Relaxed structures from a DFT study of a Si dangling bond (backed by three Si) near the interface of Hf0.5Zr0.5O2/SiO2 on Si(001)

They can include metastable forms and reference structures, such as a clean host or a free molecule. Learned potentials proposed many of the starting structures, and made any amorphous part.

A periodic cell (H3Hf17O130Si122Zr16, charge +1), relaxed in HSE06:
288
Lattice="10.8885 0 0 0 10.8885 0 1.0861 -0.355 38.0228" pbc="T T T"
O 2.848 2.736 0.184
O 8.31 8.132 0.241
Si 4.027 3.858 0.293
Si 9.459 9.277 0.268
Si 1.587 1.736 0.423
Si 2.003 7.064 0.375
Si 4.1 9.407 0.433
Si 7.197 6.983 0.504
Si 7.505 1.81 0.577
Si 9.171 3.587 0.624
Si 0.238 8.156 1.545
Si 2.82 0.066 1.628
Si 8.48 0.03 1.717
Si 5.668 2.792 1.662
Si 3.023 5.474 1.72
Si 8.3 5.397 1.809
Si 5.626 8.207 1.752
Si 0.094 2.771 1.86
Si 4.264 1.393 2.982
Si 9.779 6.808 2.999
Si 1.519 9.542 3.002
Si 7.028 9.59 3.049
Si 1.554 4.172 3.069
Si 4.332 6.815 3.131
Si 9.774 1.306 3.197
Si 6.916 4.117 3.164
Si 5.622 0.045 4.385
Si 8.34 2.72 4.439
Si 2.92 2.754 4.375
Si 0.206 5.502 4.439
Si 2.901 8.201 4.386
Si 8.396 8.18 4.366
Si 0.247 -0.041 4.494
Si 5.633 5.48 4.537
Si 1.597 1.386 5.782
Si 6.967 1.387 5.785
Si 4.236 4.097 5.803
Si 9.724 4.105 5.771
Si 1.553 6.86 5.784
Si 7.049 6.852 5.8
Si 9.72 9.513 5.793
Si 4.277 9.556 5.756
Si 2.944 0.031 7.149
Si 8.345 0.015 7.105
Si 0.205 2.741 7.124
Si 5.625 2.759 7.147
Si 2.894 5.485 7.132
Si 5.65 8.205 7.13
Si 8.382 5.466 7.158
Si 11.074 8.174 7.164
Si 4.301 1.392 8.516
Si 9.702 1.376 8.46
Si 1.548 4.127 8.487
Si 6.994 4.116 8.509
Si 4.283 6.823 8.481
Si 9.727 6.816 8.54
Si 1.562 9.543 8.485
Si 7.014 9.562 8.494
Si 11.044 -0.007 9.802
Si 8.345 2.726 9.846
Si 2.944 2.797 9.827
Si 2.931 8.182 9.842
Si 5.685 0.04 9.859
Si 11.081 5.45 9.884
Si 5.635 5.491 9.877
Si 8.349 8.201 9.877
Si 1.511 1.419 11.05
Si 9.652 4.118 11.204
Si 1.571 6.824 11.211
Si 9.712 9.546 11.242
Si 4.305 9.572 11.168
Si 7.02 1.375 11.27
Si 4.309 4.118 11.256
Si 6.972 6.875 11.256
Si 2.896 0.097 12.359
Si 11.035 2.68 12.439
Si 5.687 2.758 12.634
Si 2.948 5.504 12.59
Si 8.307 5.481 12.596
Si 11.089 8.169 12.566
Si 8.358 -0.008 12.658
Si 5.591 8.264 12.694
Si 1.552 4.013 13.714
Si 1.65 9.591 13.73
Si 4.279 1.31 13.846
Si 9.798 1.321 13.936
Si 9.755 6.784 13.933
Si 7.017 4.11 14.05
Si 4.24 6.858 14.062
Si 7.166 9.49 14.181
Si 5.058 10.198 14.767
Si 2.633 2.483 15.087
Si 10.96 5.148 15.079
Si 0.56 0.158 15.175
Si 8.729 2.946 15.21
Si 3.216 8.673 15.195
Si 5.86 5.747 15.342
Si 8.299 7.788 15.498
O 1.574 1.362 15.594
O 9.845 4.07 15.659
O 7.049 6.787 15.746
H 0.843 5.79 16.163
O 3.067 3.287 16.417
O 8.181 2.177 16.535
O 11.213 10.233 16.574
O 5.125 5.418 16.747
O 2.525 8.692 16.69
O 8.943 8.066 16.971
Si 1.305 9.373 17.564
O 6.497 3.566 17.879
Si 7.871 2.722 18.037
Si 2.601 3.367 17.976
O 10.071 5.909 18.001
O 1.085 3.976 18.075
Si 5.331 4.649 18.154
Si 9.826 7.492 18.23
O 11.264 8.232 18.218
O 9.241 3.48 18.491
O 2.672 1.889 18.587
O 3.841 4.196 18.631
Si 10.523 4.489 18.668
O 1.985 10.269 18.711
O 7.445 1.528 19.004
O 5.951 5.566 19.323
Si 2.076 0.762 19.57
O 9.05 7.75 19.644
O 0.571 1.256 19.929
O 6.655 10.101 20.006
O 10.74 4.732 20.232
Si 7.529 0.564 20.295
O 9.126 0.276 20.452
O 2.949 0.6 20.903
Si 6.392 5.219 20.851
Si 10.385 1.036 21.094
O 7.84 4.573 21.109
Si 9.225 8.012 21.247
Hf 6.007 8.828 21.355
O 5.297 4.188 21.485
O 6.382 6.698 21.527
O 10.409 8.964 21.589
O 7.086 1.224 21.686
O 3.274 5.78 21.722
O 10.037 2.426 21.917
Zr 9.736 4.484 21.864
O 4.16 8.256 21.921
O 9.346 6.61 22.1
O 7.884 8.6 22.05
O 2.877 3.166 22.215
O 1.571 7.707 22.201
Si 3.908 4.39 22.254
O 11.016 0.29 22.385
Si 3.038 7.208 22.426
O 5.428 10.287 22.633
Hf 3.157 1.064 22.827
O 11.298 4.806 23.191
Zr 0.706 9.242 23.163
O 2.595 9.986 23.316
Zr 7.602 6.667 23.38
Hf 6.596 0.877 23.588
O 4.904 1.954 23.621
O 1.596 1.839 23.759
O 3.856 4.619 23.906
O 6.482 5.048 23.872
Hf 10.444 1.566 23.997
O 8.42 2.004 24.046
O 8.87 4.896 23.974
O 3.364 7.23 24.095
O 5.893 7.641 24.093
Hf 1.859 3.846 24.231
Zr 4.448 9.225 24.186
O 11.483 7.847 24.72
Zr 10.44 6.041 24.795
O 8.74 7.467 24.841
O 10.642 10.653 24.802
Hf 5.052 5.95 25.044
O 6.247 10.185 24.953
O 3.716 0.348 25.117
Zr 7.517 3.642 25.079
O 11.014 3.087 25.312
O 1.401 5.498 25.504
O 6.586 1.711 25.579
Zr 4.55 2.22 25.783
O 2.716 3.026 25.952
O 5.596 4.046 25.98
Hf 2.161 7.336 26.076
O 3.711 8.791 26.087
O 6.715 6.289 26.378
O 3.773 6.064 26.572
O 8.632 9.769 26.593
O 9.8 6.012 26.667
Zr 6.836 -0.238 26.828
O 1.471 0.795 26.927
Hf 8.314 7.597 26.852
O 1.278 9.137 26.938
Hf 10.541 10.457 26.851
O 7.996 3.767 26.975
Zr 3.029 10.489 26.978
O 9.947 1.485 27.125
Hf 0.936 2.733 27.222
O 4.717 0.904 27.4
O 6.537 8.813 27.633
Zr 6.507 4.942 27.955
O 1.907 6.89 28.114
O 9.972 7.931 28.11
O 7.28 1.158 28.243
O 10.397 3.936 28.271
O 2.255 3.776 28.396
Hf 8.882 2.522 28.464
O 4.922 3.672 28.507
Zr 3.363 5.486 28.564
O 8.032 6.189 28.608
Hf 9.965 5.877 28.829
O 5.214 6.413 28.918
O 10.622 10.343 28.938
O 2.776 9.72 28.954
Zr 0.829 8.527 29.058
Zr 5.614 1.901 29.272
O 0.919 1.879 29.441
O 7.302 3.479 29.484
Hf 5.785 8.343 29.468
O 5.411 10.473 29.702
O 3.746 1.514 29.968
O 11.077 6.948 30.201
O 9.258 1.884 30.348
Hf 2.361 2.97 30.286
O 2.909 5.103 30.45
O 7.388 8.222 30.467
Hf 3.62 10.373 30.593
Zr 10.889 0.498 30.663
O 9.554 4.672 30.831
O 4.43 8.49 30.98
O 0.903 9.372 30.972
O 5.852 2.518 31.334
Zr 7.925 3.261 31.49
O 1.975 0.867 31.684
O 1.064 3.7 31.735
Si 10.59 4.514 32.048
Si 7.726 8.431 32.028
O 3.509 3.389 32.151
O 7.09 4.956 32.182
Hf 11.172 7.875 32.226
O 2.413 7.226 32.344
O 9.186 7.875 32.289
O 9.891 0.13 32.378
O 7.48 9.978 32.401
Si 4.835 2.612 32.604
Zr 2.524 5.197 32.552
O 7.82 1.73 32.726
O 11.242 5.828 32.705
O 3.231 9.857 32.776
O 6.527 7.619 32.859
Si 8.419 0.269 33.018
O 4.271 1.135 32.991
Hf 4.076 7.972 33.038
Si 2.763 0.49 33.075
O 4.755 5.978 33.052
O 9.793 3.611 33.171
Si 6.399 5.971 33.195
O 5.432 3.33 33.943
O 11.201 8.723 34.024
O 1.938 0.796 34.396
O 2.447 5.245 34.511
O 8.262 0.087 34.641
O 7.205 5.862 34.609
Si 10.001 3.453 34.824
O 3.433 7.656 34.905
O 11.522 2.894 35.184
O 3.493 2.544 35.44
O 8.811 2.519 35.352
O 9.644 4.918 35.394
O 9.279 7.472 35.354
Si 1.965 1.958 35.532
Si 5.116 2.807 35.466
Si 2.464 6.499 35.528
Si 10.768 8.154 35.455
Si 7.822 1.265 35.649
O 6.212 1.595 35.617
Si 8.5 6.072 35.572
O 11.849 7.019 35.843
O 5.435 3.808 36.719
O 10.803 9.237 36.702
O 1.876 1.268 37
O 2.893 5.925 36.992
O 7.875 6.015 37.074
O 8.156 0.814 37.157
H 5.836 9.626 37.25
H 10.743 3.657 37.32
O 4.098 7.924 37.996

A periodic cell (H3Hf17O130Si122Zr16, net moment 1 μB), relaxed in HSE06:
288
Lattice="10.8885 0 0 0 10.8885 0 1.0861 -0.355 38.0228" pbc="T T T"
O 2.859 2.721 0.166
O 8.325 8.112 0.224
Si 4.035 3.846 0.298
Si 9.468 9.264 0.273
Si 1.599 1.723 0.427
Si 2.012 7.053 0.382
Si 4.111 9.391 0.439
Si 7.208 6.97 0.508
Si 7.512 1.797 0.585
Si 9.18 3.571 0.629
Si 2.832 0.052 1.632
Si 0.248 8.145 1.552
Si 8.487 0.015 1.722
Si 5.676 2.779 1.668
Si 3.031 5.46 1.723
Si 8.311 5.383 1.813
Si 5.639 8.191 1.755
Si 0.106 2.757 1.861
Si 4.274 1.378 2.99
Si 9.79 6.794 3.006
Si 1.532 9.529 3.009
Si 1.564 4.156 3.075
Si 4.345 6.799 3.135
Si 7.039 9.571 3.055
Si 9.787 1.29 3.2
Si 6.928 4.103 3.169
Si 5.633 0.025 4.39
Si 2.931 2.74 4.383
Si 8.352 2.704 4.443
Si 0.218 5.487 4.445
Si 2.916 8.187 4.391
Si 8.409 8.165 4.375
Si 5.646 5.466 4.543
Si 0.259 10.834 4.502
Si 1.609 1.373 5.793
Si 6.983 1.363 5.786
Si 4.252 4.081 5.81
Si 9.736 4.09 5.777
Si 1.571 6.844 5.787
Si 7.061 6.837 5.809
Si 4.288 9.541 5.767
Si 9.737 9.497 5.803
Si 8.363 -0.003 7.117
Si 0.216 2.729 7.134
Si 5.639 2.729 7.142
Si 2.911 5.473 7.14
Si 5.664 8.191 7.14
Si 2.955 0.018 7.161
Si 8.396 5.449 7.165
Si 0.208 8.159 7.168
Si 4.316 1.379 8.528
Si 9.717 1.362 8.476
Si 1.562 4.116 8.495
Si 7.001 4.083 8.498
Si 4.296 6.812 8.495
Si 9.746 6.808 8.541
Si 1.574 9.529 8.501
Si 7.028 9.548 8.507
Si 11.057 -0.02 9.825
Si 2.955 2.785 9.838
Si 5.695 0.026 9.872
Si 8.35 2.71 9.852
Si 5.65 5.447 9.86
Si 11.101 5.444 9.887
Si 2.956 8.185 9.862
Si 8.366 8.177 9.879
Si 1.557 1.382 11.072
Si 9.684 4.088 11.197
Si 1.588 6.824 11.219
Si 6.986 6.817 11.224
Si 4.356 9.541 11.208
Si 7.029 1.362 11.287
Si 4.317 4.108 11.271
Si 9.708 9.538 11.261
Si 2.964 0.091 12.404
Si 11.06 2.658 12.432
Si 2.97 5.519 12.605
Si 8.339 5.466 12.573
Si 5.679 8.189 12.643
Si 11.108 8.175 12.574
Si 8.338 -0.033 12.69
Si 5.682 2.737 12.653
Si 1.533 4.043 13.706
Si 1.662 9.61 13.742
Si 4.285 1.323 13.925
Si 9.786 1.329 13.931
Si 9.733 6.818 13.929
Si 7.015 4.128 14.029
Si 4.258 6.917 14.055
Si 7.027 9.483 14.151
Si 2.627 2.524 15.067
Si 10.936 5.182 15.062
Si 5.078 10.368 15.142
Si 0.561 0.19 15.162
Si 8.724 2.972 15.191
Si 3.27 8.768 15.208
Si 5.859 5.771 15.321
Si 8.252 7.85 15.469
O 1.572 1.396 15.592
O 9.841 4.088 15.663
O 7.064 6.777 15.763
H 0.831 5.805 16.15
O 3.044 3.334 16.411
O 8.175 2.208 16.526
O 11.214 10.264 16.568
O 5.132 5.413 16.733
O 2.502 8.671 16.683
O 8.919 8.106 16.956
Si 1.3 9.381 17.537
O 6.479 3.562 17.918
Si 7.866 2.736 18.023
Si 2.585 3.398 17.959
O 10.047 5.942 18.001
O 1.07 4.007 18.085
Si 5.317 4.659 18.14
Si 9.801 7.53 18.202
O 11.238 8.268 18.222
O 9.226 3.506 18.499
O 2.653 1.92 18.581
O 3.827 4.218 18.633
Si 10.505 4.521 18.65
O 1.981 10.278 18.698
O 7.475 1.529 18.996
O 5.934 5.582 19.318
Si 2.063 0.775 19.536
O 9.033 7.773 19.639
O 11.445 1.26 19.914
O 6.65 10.113 20.004
O 10.719 4.759 20.224
Si 7.526 0.576 20.285
O 9.116 0.269 20.483
Si 6.374 5.224 20.836
O 2.932 0.618 20.883
Si 10.384 1.04 21.086
O 7.822 4.584 21.118
Si 9.21 8.018 21.237
Hf 5.999 8.829 21.33
O 5.284 4.191 21.48
O 6.36 6.699 21.529
O 10.384 8.971 21.613
O 7.067 1.243 21.673
O 3.263 5.79 21.72
Zr 9.725 4.492 21.842
O 10.035 2.43 21.915
O 4.154 8.266 21.94
O 7.864 8.597 22.045
O 9.335 6.616 22.096
O 2.858 3.18 22.209
Si 3.896 4.398 22.244
O 1.563 7.718 22.201
O 11.034 0.302 22.376
Si 3.028 7.215 22.427
O 5.433 10.282 22.622
Hf 3.137 1.072 22.796
O 11.286 4.812 23.188
Zr 0.699 9.253 23.161
O 2.594 9.999 23.312
Zr 7.588 6.663 23.366
Hf 6.585 0.882 23.568
O 4.885 1.947 23.608
O 1.592 1.848 23.76
O 3.847 4.621 23.899
O 6.47 5.045 23.873
Hf 10.439 1.576 23.982
O 8.413 2.006 24.041
O 8.858 4.901 23.974
O 3.35 7.231 24.097
O 5.883 7.635 24.102
Hf 1.85 3.853 24.223
Zr 4.445 9.226 24.174
O 11.473 7.855 24.72
O 10.634 -0.225 24.795
Zr 10.429 6.048 24.782
O 8.726 7.468 24.834
O 6.243 10.187 24.943
Hf 5.043 5.949 25.043
O 3.713 0.345 25.13
Zr 7.511 3.644 25.073
O 11.005 3.088 25.309
O 1.389 5.503 25.499
O 6.574 1.714 25.566
Zr 4.538 2.217 25.77
O 2.707 3.033 25.948
O 5.587 4.045 25.984
Hf 2.152 7.339 26.07
O 3.705 8.79 26.083
O 6.706 6.29 26.38
O 3.762 6.063 26.571
O 8.629 9.771 26.586
O 9.792 6.017 26.66
Zr 6.834 -0.234 26.814
Hf 8.308 7.597 26.842
Hf 10.539 10.461 26.843
O 1.469 0.797 26.927
O 1.274 9.14 26.937
O 7.989 3.767 26.972
Zr 3.028 10.489 26.975
O 9.945 1.487 27.124
Hf 0.932 2.736 27.213
O 4.713 0.913 27.401
O 6.53 8.822 27.628
Zr 6.501 4.942 27.952
O 1.899 6.892 28.111
O 9.966 7.933 28.107
O 7.276 1.161 28.234
O 10.392 3.938 28.265
O 2.249 3.78 28.392
Hf 8.878 2.525 28.459
O 4.915 3.68 28.516
Zr 3.357 5.489 28.562
O 8.028 6.188 28.606
Hf 9.961 5.88 28.822
O 5.208 6.42 28.915
O 10.619 10.345 28.933
O 2.774 9.718 28.956
Zr 11.711 8.528 29.055
Zr 5.609 1.902 29.266
O 0.916 1.881 29.441
O 7.299 3.479 29.481
Hf 5.781 8.348 29.463
O 5.409 10.478 29.702
O 3.741 1.515 29.965
O 11.071 6.947 30.196
O 9.254 1.882 30.343
Hf 2.359 2.973 30.281
O 2.904 5.104 30.448
O 7.384 8.223 30.463
Hf 3.618 10.375 30.593
Zr 10.886 0.499 30.659
O 9.554 4.668 30.829
O 4.431 8.493 30.979
O 0.896 9.37 30.969
O 5.849 2.517 31.331
Zr 7.923 3.259 31.487
O 1.973 0.863 31.681
O 1.064 3.697 31.734
Si 10.589 4.509 32.047
Si 7.724 8.429 32.024
O 3.51 3.388 32.146
O 7.089 4.955 32.178
Hf 11.171 7.873 32.227
O 2.412 7.223 32.341
O 9.184 7.872 32.281
O 9.89 0.131 32.374
O 7.48 9.976 32.397
Si 4.834 2.61 32.603
Zr 2.522 5.194 32.553
O 7.817 1.727 32.719
O 11.241 5.825 32.701
O 3.227 9.853 32.774
O 6.527 7.618 32.856
Si 8.418 0.268 33.017
O 4.269 1.13 32.98
O 4.756 5.976 33.049
Hf 4.074 7.969 33.039
Si 2.76 0.486 33.073
O 9.794 3.606 33.17
Si 6.401 5.969 33.194
O 5.432 3.323 33.941
O 11.196 8.721 34.021
O 1.937 0.792 34.394
O 2.452 5.243 34.507
O 8.263 0.084 34.637
O 7.208 5.859 34.606
Si 10.004 3.447 34.826
O 3.432 7.652 34.901
O 11.526 2.889 35.178
O 8.812 2.514 35.346
O 9.278 7.468 35.346
O 3.495 2.539 35.429
O 9.646 4.915 35.387
Si 1.968 1.952 35.536
Si 5.118 2.802 35.469
Si 2.466 6.494 35.532
Si 10.768 8.151 35.457
O 6.215 1.588 35.61
Si 8.502 6.068 35.575
Si 7.824 1.259 35.653
O 11.848 7.01 35.828
O 5.441 3.801 36.718
O 10.81 9.229 36.701
O 1.884 1.258 36.998
O 2.893 5.922 36.991
O 7.879 6.006 37.072
O 8.163 0.808 37.156
H 10.739 3.634 37.318
H 5.845 9.607 37.251
O 4.111 7.908 37.991

A periodic cell (H3Hf17O130Si122Zr16, charge -1), relaxed in HSE06:
288
Lattice="10.8885 0 0 0 10.8885 0 1.0861 -0.355 38.0228" pbc="T T T"
O 2.861 2.714 0.148
O 8.327 8.103 0.206
Si 4.035 3.839 0.3
Si 9.468 9.257 0.275
Si 1.602 1.717 0.429
Si 2.012 7.049 0.386
Si 4.11 9.384 0.442
Si 7.209 6.965 0.51
Si 7.511 1.79 0.59
Si 9.179 3.564 0.631
Si 2.832 0.045 1.634
Si 0.248 8.14 1.555
Si 8.486 0.007 1.724
Si 5.674 2.772 1.671
Si 3.03 5.453 1.725
Si 8.311 5.378 1.813
Si 5.64 8.185 1.756
Si 0.108 2.751 1.861
Si 4.273 1.372 2.995
Si 9.79 6.788 3.01
Si 1.532 9.524 3.013
Si 1.564 4.15 3.079
Si 4.347 6.792 3.137
Si 7.039 9.563 3.059
Si 9.788 1.284 3.201
Si 6.928 4.097 3.171
Si 5.633 0.017 4.393
Si 2.931 2.735 4.39
Si 8.353 2.697 4.446
Si 0.218 5.481 4.449
Si 2.917 8.181 4.393
Si 8.409 8.159 4.382
Si 5.648 5.46 4.548
Si 0.259 10.83 4.506
Si 1.609 1.367 5.8
Si 6.983 1.355 5.788
Si 4.254 4.076 5.816
Si 9.736 4.084 5.783
Si 1.572 6.839 5.79
Si 7.061 6.83 5.817
Si 4.288 9.534 5.773
Si 9.738 9.492 5.808
Si 8.362 -0.008 7.123
Si 0.215 2.723 7.142
Si 5.64 2.72 7.146
Si 2.914 5.47 7.145
Si 5.665 8.185 7.149
Si 2.955 0.012 7.169
Si 8.397 5.442 7.173
Si 0.212 8.154 7.172
Si 4.318 1.373 8.535
Si 9.716 1.356 8.484
Si 1.565 4.112 8.499
Si 7.001 4.073 8.504
Si 4.298 6.805 8.506
Si 9.748 6.805 8.545
Si 1.574 9.524 8.51
Si 7.029 9.543 8.516
Si 11.054 -0.026 9.835
Si 2.956 2.781 9.844
Si 5.696 0.02 9.883
Si 8.346 2.7 9.862
Si 5.652 5.433 9.868
Si 11.107 5.445 9.892
Si 2.962 8.186 9.871
Si 8.369 8.171 9.887
Si 1.565 1.37 11.075
Si 9.688 4.084 11.195
Si 1.594 6.824 11.226
Si 6.981 6.814 11.226
Si 4.361 9.538 11.224
Si 7.027 1.355 11.305
Si 4.32 4.095 11.287
Si 9.704 9.536 11.28
Si 2.985 0.106 12.419
Si 11.067 2.655 12.426
Si 2.986 5.529 12.612
Si 8.344 5.465 12.566
Si 11.124 8.185 12.584
Si 8.312 -0.059 12.716
Si 5.656 2.7 12.681
Si 5.7 8.194 12.652
Si 1.549 4.039 13.696
Si 1.7 9.609 13.749
Si 9.784 1.322 13.916
Si 9.73 6.83 13.924
Si 4.33 1.231 13.991
Si 7.01 4.122 14.011
Si 4.256 6.956 14.059
Si 6.93 9.529 14.196
Si 2.662 2.503 15.036
Si 10.941 5.185 15.04
Si 0.574 0.195 15.14
Si 8.731 2.978 15.168
Si 3.37 8.869 15.225
Si 5.862 5.783 15.292
Si 8.226 7.886 15.441
Si 5.167 10.485 15.523
O 1.566 1.413 15.581
O 9.848 4.092 15.654
O 7.079 6.767 15.75
H 0.831 5.804 16.135
O 3.05 3.338 16.387
O 8.19 2.221 16.516
O 11.216 10.28 16.557
O 5.149 5.406 16.715
O 2.502 8.676 16.665
O 8.909 8.113 16.943
Si 1.308 9.382 17.504
Si 2.594 3.402 17.926
O 6.49 3.562 17.94
Si 7.879 2.74 18.006
O 10.048 5.951 18
O 1.08 4.016 18.078
Si 5.321 4.658 18.116
Si 9.8 7.544 18.173
O 11.236 8.279 18.208
O 9.235 3.512 18.502
O 2.651 1.93 18.569
O 3.833 4.218 18.618
Si 10.513 4.528 18.625
O 1.967 10.274 18.694
O 7.51 1.534 18.994
O 5.925 5.586 19.31
Si 2.06 0.777 19.503
O 9.043 7.779 19.631
O 11.445 1.272 19.903
O 6.663 10.118 20.003
O 10.725 4.76 20.212
Si 7.537 0.582 20.274
O 9.121 0.261 20.507
Si 6.367 5.22 20.819
O 2.926 0.626 20.863
Si 10.396 1.042 21.076
O 7.817 4.592 21.124
Si 9.21 8.015 21.224
Hf 6.002 8.821 21.299
O 5.281 4.185 21.476
O 6.345 6.689 21.526
O 10.369 8.975 21.638
O 7.066 1.252 21.662
O 3.262 5.793 21.717
Zr 9.73 4.494 21.813
O 10.04 2.428 21.917
O 4.159 8.268 21.954
O 7.856 8.579 22.032
O 9.34 6.614 22.092
O 2.847 3.187 22.201
Si 3.893 4.398 22.233
O 1.565 7.723 22.197
O 11.063 0.309 22.366
Si 3.028 7.216 22.424
O 5.454 10.265 22.61
Hf 3.122 1.075 22.763
O 11.283 4.812 23.182
Zr 0.703 9.259 23.156
Zr 7.584 6.649 23.346
O 2.604 10.005 23.307
Hf 6.583 0.879 23.547
O 4.873 1.93 23.591
O 1.596 1.852 23.762
O 3.848 4.615 23.892
O 6.467 5.033 23.873
Hf 10.441 1.58 23.966
O 8.413 2.001 24.038
O 8.855 4.897 23.973
O 3.346 7.225 24.095
O 5.883 7.621 24.107
Hf 1.848 3.856 24.214
Zr 4.453 9.22 24.158
O 11.472 7.859 24.716
O 10.635 -0.222 24.787
Zr 10.426 6.051 24.766
O 8.718 7.463 24.823
O 6.243 10.184 24.934
Hf 5.042 5.943 25.04
O 3.715 0.339 25.141
Zr 7.513 3.639 25.067
O 11.003 3.086 25.303
O 1.383 5.504 25.492
O 6.568 1.711 25.552
Zr 4.533 2.209 25.752
O 2.706 3.035 25.945
O 5.587 4.04 25.988
Hf 2.151 7.338 26.061
O 3.704 8.786 26.075
O 6.702 6.29 26.383
O 9.789 6.018 26.65
O 3.758 6.058 26.567
O 8.632 9.77 26.576
Zr 6.838 -0.231 26.799
Hf 8.307 7.593 26.828
Hf 10.542 10.461 26.832
O 1.471 0.796 26.926
O 1.275 9.14 26.933
O 7.988 3.764 26.969
Zr 3.033 10.485 26.968
O 9.946 1.485 27.121
Hf 0.934 2.734 27.203
O 4.713 0.922 27.4
O 6.528 8.829 27.622
Zr 6.5 4.94 27.948
O 1.897 6.891 28.106
O 9.966 7.932 28.098
O 7.275 1.161 28.225
O 10.393 3.938 28.258
O 2.246 3.78 28.388
Hf 8.879 2.524 28.453
O 4.912 3.689 28.527
Zr 3.358 5.489 28.558
O 8.029 6.184 28.602
Hf 9.962 5.88 28.809
O 5.206 6.425 28.911
O 10.619 10.344 28.927
Zr 11.71 8.527 29.049
O 2.776 9.714 28.956
Zr 5.607 1.902 29.258
O 0.915 1.88 29.44
O 7.298 3.475 29.477
Hf 5.78 8.351 29.455
O 5.41 10.482 29.701
O 3.739 1.515 29.96
O 11.069 6.946 30.188
O 9.253 1.878 30.337
Hf 2.359 2.974 30.275
O 2.9 5.105 30.444
O 7.382 8.225 30.456
Hf 3.618 10.375 30.591
Zr 10.886 0.497 30.653
O 9.554 4.662 30.825
O 4.433 8.494 30.976
O 0.892 9.368 30.965
O 5.849 2.514 31.327
Zr 7.922 3.256 31.482
O 1.972 0.858 31.677
O 1.064 3.693 31.731
Si 10.588 4.504 32.043
Si 7.724 8.426 32.018
O 3.51 3.387 32.14
O 7.089 4.952 32.172
Hf 11.17 7.871 32.224
O 2.411 7.221 32.335
O 9.183 7.868 32.272
O 9.889 0.129 32.369
O 7.481 9.973 32.394
Si 4.834 2.608 32.599
Zr 2.521 5.191 32.55
O 7.817 1.723 32.712
O 11.241 5.822 32.694
O 3.226 9.85 32.771
O 6.528 7.614 32.851
Si 8.418 0.265 33.014
O 4.267 1.127 32.972
O 4.757 5.974 33.043
Hf 4.073 7.966 33.035
Si 2.758 0.484 33.07
O 9.794 3.603 33.166
Si 6.402 5.966 33.191
O 5.432 3.32 33.937
O 11.191 8.719 34.015
O 1.936 0.788 34.389
O 2.455 5.241 34.502
O 8.263 0.083 34.633
O 7.208 5.856 34.601
Si 10.004 3.444 34.825
O 3.432 7.649 34.894
O 11.527 2.885 35.171
O 8.81 2.51 35.337
O 9.277 7.464 35.335
O 3.494 2.535 35.417
O 9.646 4.913 35.38
Si 1.969 1.947 35.536
Si 5.118 2.799 35.468
Si 2.466 6.491 35.532
Si 10.765 8.149 35.455
O 6.214 1.583 35.601
Si 8.501 6.065 35.575
Si 7.824 1.256 35.654
O 11.845 7.004 35.813
O 5.442 3.797 36.714
O 10.812 9.224 36.697
O 1.886 1.252 36.993
O 2.891 5.92 36.988
O 7.878 6.002 37.068
O 8.164 0.806 37.153
H 10.731 3.619 37.314
H 5.84 9.602 37.252
O 4.112 7.901 37.984
